Relaxed structures from a DFT study of SiClCH2CHCH2 adsorbed on Ni/Si-terminated NiSi(111)

They can include metastable forms and reference structures, such as a clean host or a free molecule. Learned potentials proposed many of the starting structures, and made any amorphous part.

A slab (C3ClH5Ni42Si49), relaxed in rev-vdW-DF2 with the first 51 atoms held:
100
Lattice="12.2077 0 0 -3.6401 9.4845 0 0 0 25" pbc="T T F"
Si 10.925 0.632 6
Si 5.643 3.794 6
Si 0.36 6.955 6
Ni 10.224 2.833 6.214
Ni 4.942 5.995 6.214
Ni -0.341 9.156 6.214
Si 5.426 0.475 6.349
Si 0.144 3.637 6.349
Si 7.069 6.798 6.349
Si 1.746 1.488 6.425
Si 8.671 4.65 6.425
Si 3.389 7.811 6.425
Ni 3.874 2.291 6.56
Ni -1.409 5.453 6.56
Ni 5.516 8.614 6.56
Si 8.455 1.331 6.774
Si 3.172 4.492 6.774
Si -2.11 7.654 6.774
Ni 6.365 2.25 7.511
Ni 1.083 5.412 7.511
Ni 8.008 8.573 7.511
Ni -0.119 1.743 7.78
Ni 6.806 4.905 7.78
Ni 1.523 8.066 7.78
Si 9.998 2.662 8.517
Si 4.716 5.824 8.517
Si -0.567 8.985 8.517
Ni 2.372 1.702 8.731
Ni 9.297 4.863 8.731
Ni 4.015 8.025 8.731
Si 6.102 0.357 8.942
Si 4.499 2.505 8.866
Si 0.82 3.518 8.942
Si -0.783 5.667 8.866
Si 7.745 6.68 8.942
Si 6.142 8.828 8.866
Ni 8.229 1.16 9.077
Ni 2.947 4.321 9.077
Ni -2.336 7.483 9.077
Si 0.603 0.2 9.291
Si 7.528 3.361 9.291
Si 2.246 6.522 9.291
Ni 10.721 1.119 10.028
Ni 5.438 4.28 10.028
Ni 0.156 7.441 10.028
Ni 4.236 0.612 10.296
Ni -1.046 3.773 10.296
Ni 5.879 6.934 10.296
Si 2.147 1.531 11.033
Si 9.072 4.692 11.033
Si 3.789 7.854 11.033
Ni 6.731 0.577 11.245
Ni 1.434 3.734 11.243
Ni 8.377 6.873 11.191
Si 8.864 1.378 11.449
Si 3.583 4.467 11.426
Si -1.706 7.655 11.425
Si -0.129 5.534 11.486
Si 6.83 8.697 11.454
Ni 0.389 0.005 11.577
Si 5.225 2.369 11.557
Ni 7.353 3.201 11.621
Ni 2.023 6.321 11.579
Si -0.284 2.225 11.742
Si 6.587 5.392 11.748
Si 1.312 8.537 11.76
Ni 4.461 6.277 12.535
Ni -0.794 9.446 12.547
Ni 9.803 3.141 12.623
Ni 4.951 8.906 12.783
Ni 3.338 2.569 12.887
Ni -2.041 5.721 12.915
Si 8.148 6.706 13.529
Si 6.555 0.126 13.578
Si 1.287 3.383 13.638
Ni 0.453 5.647 13.687
Ni 7.344 8.851 13.725
Ni -0.458 1.793 13.895
Ni 5.928 2.421 13.891
Ni 6.331 5.103 13.905
Si 2.579 6.336 13.943
Ni 1.137 8.145 13.946
Si 9.517 1.203 14.019
Si -1.053 7.528 14.028
Si -2.7 9.457 13.954
Si 8.385 4.246 14.052
Si 4.225 4.348 14.055
Si 4.235 0.886 14.241
Si 5.761 7.283 14.243
Si -1.01 4.036 14.319
Si 7.633 1.736 15.405
C 8.908 4.165 15.941
C 10.43 3.981 16.074
H 8.64 5.181 16.28
H 10.685 3.012 16.534
Cl 7.295 0.047 16.662
C 8.049 3.118 16.658
H -1.324 4.77 16.695
H 7.098 3.549 17.006
H 8.564 2.674 17.526

A slab (C3ClH5Ni42Si49), relaxed in rev-vdW-DF2 with the first 51 atoms held:
100
Lattice="12.2077 0 0 -3.6401 9.4845 0 0 0 25" pbc="T T F"
Si 10.925 0.632 6
Si 5.643 3.794 6
Si 0.36 6.955 6
Ni 10.224 2.833 6.214
Ni 4.942 5.995 6.214
Ni -0.341 9.156 6.214
Si 5.426 0.475 6.349
Si 0.144 3.637 6.349
Si 7.069 6.798 6.349
Si 1.746 1.488 6.425
Si 8.671 4.65 6.425
Si 3.389 7.811 6.425
Ni 3.874 2.291 6.56
Ni -1.409 5.453 6.56
Ni 5.516 8.614 6.56
Si 8.455 1.331 6.774
Si 3.172 4.492 6.774
Si -2.11 7.654 6.774
Ni 6.365 2.25 7.511
Ni 1.083 5.412 7.511
Ni 8.008 8.573 7.511
Ni -0.119 1.743 7.78
Ni 6.806 4.905 7.78
Ni 1.523 8.066 7.78
Si 9.998 2.662 8.517
Si 4.716 5.824 8.517
Si -0.567 8.985 8.517
Ni 2.372 1.702 8.731
Ni 9.297 4.863 8.731
Ni 4.015 8.025 8.731
Si 6.102 0.357 8.942
Si 4.499 2.505 8.866
Si 0.82 3.518 8.942
Si -0.783 5.667 8.866
Si 7.745 6.68 8.942
Si 6.142 8.828 8.866
Ni 8.229 1.16 9.077
Ni 2.947 4.321 9.077
Ni -2.336 7.483 9.077
Si 0.603 0.2 9.291
Si 7.528 3.361 9.291
Si 2.246 6.522 9.291
Ni 10.721 1.119 10.028
Ni 5.438 4.28 10.028
Ni 0.156 7.441 10.028
Ni 4.236 0.612 10.296
Ni -1.046 3.773 10.296
Ni 5.879 6.934 10.296
Si 2.147 1.531 11.033
Si 9.072 4.692 11.033
Si 3.789 7.854 11.033
Ni 6.737 0.573 11.187
Ni 8.377 6.89 11.215
Ni 1.436 3.718 11.255
Si 8.868 1.343 11.41
Si 3.567 4.501 11.422
Si -0.115 5.537 11.45
Si -1.702 7.681 11.437
Si 5.174 2.379 11.476
Si 6.831 8.69 11.47
Ni 0.404 0.015 11.595
Ni 7.307 3.168 11.578
Ni 2.028 6.368 11.624
Si 1.335 8.576 11.743
Si -0.346 2.23 11.776
Si 6.634 5.395 11.788
Ni 9.738 3.139 12.539
Ni 4.515 6.277 12.532
Ni -0.828 9.419 12.682
Ni 4.936 8.924 12.82
Ni 3.277 2.584 12.865
Ni -1.968 5.787 12.86
Si 6.572 0.309 13.55
Si 1.227 3.336 13.647
Si 8.226 6.636 13.618
Ni 5.733 2.504 13.703
Ni 0.478 5.58 13.659
Ni 7.389 8.873 13.679
Ni -0.625 1.918 13.945
Si 7.86 3.218 13.95
Ni 1.354 7.995 13.9
Si 9.436 1.217 14.04
Si 4.273 4.343 14.027
Ni 6.444 5.026 13.974
Si 2.624 6.13 13.969
Si 0.922 0.294 14.053
Si -0.899 7.444 14.086
Si -1.129 4.104 14.233
Si 5.882 7.242 14.197
Si 4.205 0.918 14.29
C -2.258 9.272 15.845
C -1.536 7.912 15.887
Si 1.05 8.831 15.961
H -2.247 7.118 16.17
H 2.02 0.586 16.266
H -3.192 9.264 16.431
C -0.349 7.946 16.867
H 0.014 6.931 17.105
Cl 2.629 9.288 17.236
H -0.621 8.441 17.815

A slab (C3ClH5Ni42Si49), relaxed in rev-vdW-DF2 with the first 51 atoms held:
100
Lattice="12.2077 0 0 -3.6401 9.4845 0 0 0 25" pbc="T T F"
Si 10.925 0.632 6
Si 5.643 3.794 6
Si 0.36 6.955 6
Ni 10.224 2.833 6.214
Ni 4.942 5.995 6.214
Ni -0.341 9.156 6.214
Si 5.426 0.475 6.349
Si 0.144 3.637 6.349
Si 7.069 6.798 6.349
Si 1.746 1.488 6.425
Si 8.671 4.65 6.425
Si 3.389 7.811 6.425
Ni 3.874 2.291 6.56
Ni -1.409 5.453 6.56
Ni 5.516 8.614 6.56
Si 8.455 1.331 6.774
Si 3.172 4.492 6.774
Si -2.11 7.654 6.774
Ni 6.365 2.25 7.511
Ni 1.083 5.412 7.511
Ni 8.008 8.573 7.511
Ni -0.119 1.743 7.78
Ni 6.806 4.905 7.78
Ni 1.523 8.066 7.78
Si 9.998 2.662 8.517
Si 4.716 5.824 8.517
Si -0.567 8.985 8.517
Ni 2.372 1.702 8.731
Ni 9.297 4.863 8.731
Ni 4.015 8.025 8.731
Si 6.102 0.357 8.942
Si 4.499 2.505 8.866
Si 0.82 3.518 8.942
Si -0.783 5.667 8.866
Si 7.745 6.68 8.942
Si 6.142 8.828 8.866
Ni 8.229 1.16 9.077
Ni 2.947 4.321 9.077
Ni -2.336 7.483 9.077
Si 0.603 0.2 9.291
Si 7.528 3.361 9.291
Si 2.246 6.522 9.291
Ni 10.721 1.119 10.028
Ni 5.438 4.28 10.028
Ni 0.156 7.441 10.028
Ni 4.236 0.612 10.296
Ni -1.046 3.773 10.296
Ni 5.879 6.934 10.296
Si 2.147 1.531 11.033
Si 9.072 4.692 11.033
Si 3.789 7.854 11.033
Ni 1.454 3.74 11.213
Ni 8.348 6.884 11.28
Ni 6.716 0.571 11.359
Si 5.181 2.385 11.435
Si 3.577 4.533 11.391
Si -1.707 7.633 11.418
Si 6.84 8.707 11.422
Si 8.875 1.341 11.458
Ni 7.331 3.144 11.534
Si -0.091 5.525 11.536
Ni 0.404 0.008 11.584
Ni 2.045 6.345 11.592
Si -0.272 2.242 11.776
Si 6.605 5.365 11.769
Si 1.293 8.533 11.763
Ni -0.81 9.441 12.512
Ni 9.801 3.139 12.618
Ni 4.421 6.29 12.642
Ni 3.302 2.562 12.788
Ni 4.959 8.88 12.772
Ni -1.988 5.756 12.89
Ni 5.821 2.501 13.618
Si 1.371 3.557 13.629
Ni 7.409 8.798 13.631
Si 8.146 6.557 13.681
Si 6.524 0.168 13.767
Si 7.894 3.495 13.804
Ni 0.543 5.752 13.777
Si 4.239 4.27 13.891
Ni 1.03 8.24 13.928
Si 0.96 0.013 13.956
Si 9.689 1.187 13.978
Ni -0.369 1.891 13.971
Ni 6.332 5.069 13.951
Si -1.106 7.556 14.059
Si 4.179 0.939 14.181
Si 2.674 6.72 14.169
Si -0.977 4.096 14.271
Si 5.769 7.309 14.291
Si 7.985 0.752 15.52
C 3.506 6.779 15.935
C 4.922 7.38 16.036
H 3.505 5.736 16.291
H 2.8 7.337 16.574
C 4.938 8.797 16.628
H 5.537 6.735 16.689
H 5.963 9.072 16.932
Cl 7.446 2.207 16.954
H 4.319 8.83 17.542

A slab (C3ClH5Ni42Si49), relaxed in rev-vdW-DF2 with the first 51 atoms held:
100
Lattice="12.2077 0 0 -3.6401 9.4845 0 0 0 25" pbc="T T F"
Si 10.925 0.632 6
Si 5.643 3.794 6
Si 0.36 6.955 6
Ni 10.224 2.833 6.214
Ni 4.942 5.995 6.214
Ni -0.341 9.156 6.214
Si 5.426 0.475 6.349
Si 0.144 3.637 6.349
Si 7.069 6.798 6.349
Si 1.746 1.488 6.425
Si 8.671 4.65 6.425
Si 3.389 7.811 6.425
Ni 3.874 2.291 6.56
Ni -1.409 5.453 6.56
Ni 5.516 8.614 6.56
Si 8.455 1.331 6.774
Si 3.172 4.492 6.774
Si -2.11 7.654 6.774
Ni 6.365 2.25 7.511
Ni 1.083 5.412 7.511
Ni 8.008 8.573 7.511
Ni -0.119 1.743 7.78
Ni 6.806 4.905 7.78
Ni 1.523 8.066 7.78
Si 9.998 2.662 8.517
Si 4.716 5.824 8.517
Si -0.567 8.985 8.517
Ni 2.372 1.702 8.731
Ni 9.297 4.863 8.731
Ni 4.015 8.025 8.731
Si 6.102 0.357 8.942
Si 4.499 2.505 8.866
Si 0.82 3.518 8.942
Si -0.783 5.667 8.866
Si 7.745 6.68 8.942
Si 6.142 8.828 8.866
Ni 8.229 1.16 9.077
Ni 2.947 4.321 9.077
Ni -2.336 7.483 9.077
Si 0.603 0.2 9.291
Si 7.528 3.361 9.291
Si 2.246 6.522 9.291
Ni 10.721 1.119 10.028
Ni 5.438 4.28 10.028
Ni 0.156 7.441 10.028
Ni 4.236 0.612 10.296
Ni -1.046 3.773 10.296
Ni 5.879 6.934 10.296
Si 2.147 1.531 11.033
Si 9.072 4.692 11.033
Si 3.789 7.854 11.033
Ni 6.705 0.578 11.286
Ni 1.428 3.733 11.255
Ni 8.361 6.865 11.269
Si 8.84 1.348 11.377
Si 3.574 4.482 11.395
Si -1.698 7.661 11.429
Si 6.831 8.696 11.433
Si 5.165 2.39 11.496
Si -0.111 5.536 11.469
Ni 7.332 3.179 11.615
Ni 2.024 6.325 11.588
Ni -3.236 9.478 11.579
Si -0.269 2.216 11.748
Si 6.565 5.382 11.795
Si 1.322 8.545 11.793
Ni 4.468 6.284 12.524
Ni -0.767 9.466 12.542
Ni 9.807 3.097 12.563
Ni -2.006 5.722 12.846
Ni 4.956 8.866 12.829
Ni 3.316 2.621 12.91
Si 8.172 6.482 13.64
Ni 7.457 8.72 13.641
Si 6.615 0.198 13.674
Ni 5.969 2.445 13.738
Si 1.244 3.431 13.667
Ni 0.421 5.662 13.703
Si 9.694 1.066 13.784
Ni -0.417 1.794 13.93
Si 8.078 3.677 13.935
Si 4.023 4.495 13.997
Ni 6.226 5.038 14.041
Si 2.53 6.447 13.954
Si -1.048 7.527 14.02
Ni 1.134 8.217 14.007
Si -2.646 9.458 13.953
Si 4.256 0.95 14.225
Si 5.816 7.238 14.244
Si -1.122 4.064 14.31
Si 6.021 3.477 15.739
H 8.956 2.305 15.779
C 8.76 3.396 15.765
C 10.097 4.115 15.969
H 9.934 5.185 16.188
C 7.621 3.663 16.756
H 10.676 3.684 16.803
Cl 4.447 3.239 17.117
H 7.643 4.699 17.135
H 7.642 2.986 17.627

A slab (C3ClH5Ni42Si49), relaxed in rev-vdW-DF2 with the first 51 atoms held:
100
Lattice="12.2077 0 0 -3.6401 9.4845 0 0 0 25" pbc="T T F"
Si 10.925 0.632 6
Si 5.643 3.794 6
Si 0.36 6.955 6
Ni 10.224 2.833 6.214
Ni 4.942 5.995 6.214
Ni -0.341 9.156 6.214
Si 5.426 0.475 6.349
Si 0.144 3.637 6.349
Si 7.069 6.798 6.349
Si 1.746 1.488 6.425
Si 8.671 4.65 6.425
Si 3.389 7.811 6.425
Ni 3.874 2.291 6.56
Ni -1.409 5.453 6.56
Ni 5.516 8.614 6.56
Si 8.455 1.331 6.774
Si 3.172 4.492 6.774
Si -2.11 7.654 6.774
Ni 6.365 2.25 7.511
Ni 1.083 5.412 7.511
Ni 8.008 8.573 7.511
Ni -0.119 1.743 7.78
Ni 6.806 4.905 7.78
Ni 1.523 8.066 7.78
Si 9.998 2.662 8.517
Si 4.716 5.824 8.517
Si -0.567 8.985 8.517
Ni 2.372 1.702 8.731
Ni 9.297 4.863 8.731
Ni 4.015 8.025 8.731
Si 6.102 0.357 8.942
Si 4.499 2.505 8.866
Si 0.82 3.518 8.942
Si -0.783 5.667 8.866
Si 7.745 6.68 8.942
Si 6.142 8.828 8.866
Ni 8.229 1.16 9.077
Ni 2.947 4.321 9.077
Ni -2.336 7.483 9.077
Si 0.603 0.2 9.291
Si 7.528 3.361 9.291
Si 2.246 6.522 9.291
Ni 10.721 1.119 10.028
Ni 5.438 4.28 10.028
Ni 0.156 7.441 10.028
Ni 4.236 0.612 10.296
Ni -1.046 3.773 10.296
Ni 5.879 6.934 10.296
Si 2.147 1.531 11.033
Si 9.072 4.692 11.033
Si 3.789 7.854 11.033
Ni 6.746 0.56 11.207
Ni 1.418 3.723 11.31
Ni 8.333 6.885 11.255
Si 8.889 1.346 11.447
Si 3.585 4.478 11.43
Si -0.087 5.549 11.385
Si -1.727 7.653 11.447
Si 5.175 2.359 11.482
Si 6.841 8.699 11.472
Ni 7.321 3.134 11.582
Ni 2.068 6.324 11.568
Ni -3.24 9.479 11.589
Si 6.633 5.344 11.731
Si -0.351 2.217 11.797
Si 1.354 8.554 11.753
Ni 4.544 6.276 12.538
Ni 9.742 3.159 12.632
Ni -0.804 9.435 12.578
Ni -1.956 5.722 12.752
Ni 4.955 8.929 12.833
Ni 3.275 2.572 12.856
Si 6.591 0.249 13.611
Ni 0.563 5.598 13.565
Ni 5.683 2.451 13.724
Si 1.229 3.368 13.693
Ni 7.381 9.028 13.672
Si 0.929 0.384 13.911
Ni 6.366 4.884 13.899
Si 2.663 6.31 13.936
Si 6.258 7.137 13.896
Si -0.865 7.374 13.93
Ni 1.262 8.115 13.921
Ni -0.614 2.016 14.007
Si 7.796 3.09 13.97
Si 4.181 4.346 14.043
Si 9.457 1.23 14.081
Si 4.228 0.818 14.211
Si 8.507 5.613 14.193
Si -1.129 4.265 14.364
Si -2.145 8.293 15.637
C 9.066 5.612 16.045
C -1.819 4.795 16.107
H 8.276 5.039 16.563
H -1.008 5.376 16.582
H 10.249 3.888 16.715
C 9.099 7.019 16.672
H 8.069 7.385 16.818
Cl -1.064 9.45 17.033
H -2.63 6.998 17.668
